Relaxed structures from a DFT study of the aqueous oxidation of the Si-Ge bond of Si(OH)3-GeH3 (a cluster model of SiGe) by HO2⁻; 3 further explicit waters, multistep oxidation

They can include metastable forms and fragments. Learned potentials proposed many of the starting structures.

The reactants' complex (1 Ge, 13 H, 8 O and 1 Si atoms, charge -1, singlet), relaxed in B3LYP-D4 in a continuum of water:
23
pbc="F F F"
O 1.052 -2.929 -0.333
Si 0.358 -1.51 0.197
O 0.932 -0.185 -0.492
O 0.71 -1.56 1.819
Ge -2.014 -1.657 -0.104
O 1.951 1.477 1.24
O 1.089 1.151 2.353
O 2.355 -0.291 -2.746
O -1.16 2.339 1.54
O -0.807 1.725 -1.082
H 0.883 -3.182 -1.253
H 1.62 0.837 0.521
H 0.82 -0.66 2.204
H -2.617 -2.981 0.428
H -2.758 -0.515 0.628
H -2.429 -1.558 -1.593
H 0.239 1.63 2.121
H 1.815 -0.252 -1.906
H 1.945 0.364 -3.33
H -1.139 3.304 1.633
H -1.103 2.17 0.562
H -1.58 1.31 -1.494
H -0.163 0.972 -0.915

The products' complex (1 Ge, 13 H, 8 O and 1 Si atoms, charge -1, singlet), relaxed in B3LYP-D4 in a continuum of water:
23
pbc="F F F"
O 1.661 1.565 0.298
Si 1.093 0.127 0.892
O 1.089 -1.063 -0.157
O 2.082 -0.251 2.176
Ge -1.517 -0.522 2.552
O -0.419 0.468 1.49
O -1.887 0.973 -0.909
O 0.419 1.965 -2.165
O -1.256 -1.728 -1.152
O 1.63 -0.491 -2.662
H 1.267 1.835 -0.566
H -0.362 -1.518 -0.732
H 2.14 0.399 2.891
H -1.322 -2.002 2.185
H -1.11 -0.232 4.005
H -2.928 -0.017 2.226
H -1.495 1.016 -0.012
H 0.843 1.135 -2.489
H -0.458 1.67 -1.826
H -1.748 -2.204 -0.468
H -1.8 0.012 -1.117
H 1.489 -0.732 -1.691
H 2.589 -0.406 -2.768

An intermediate (1 Ge, 13 H, 8 O and 1 Si atoms, charge -1, singlet), relaxed in B3LYP-D4 in a continuum of water:
23
pbc="F F F"
O 0.042 -1.649 -0.06
Si -0.288 -0.741 -1.463
O -1.247 -1.957 -2.263
O 0.937 -0.84 -2.623
Ge -2.247 0.689 -1.487
O 0.482 0.75 -0.717
O 1.951 0.76 -0.646
O 0.991 0.619 3.501
O 2.145 -0.914 1.488
O -0.152 2.096 1.529
H -0.287 -2.558 -0.109
H -0.724 -2.653 -2.691
H 1.702 -0.297 -2.366
H -2.388 1.401 -2.862
H -3.569 -0.108 -1.319
H -2.329 1.831 -0.441
H 2.133 0.213 0.167
H 0.309 0.126 3.981
H 0.495 1.171 2.842
H 1.772 -0.426 2.259
H 1.36 -1.316 1.044
H -1.113 2.217 1.541
H 0.025 1.587 0.692
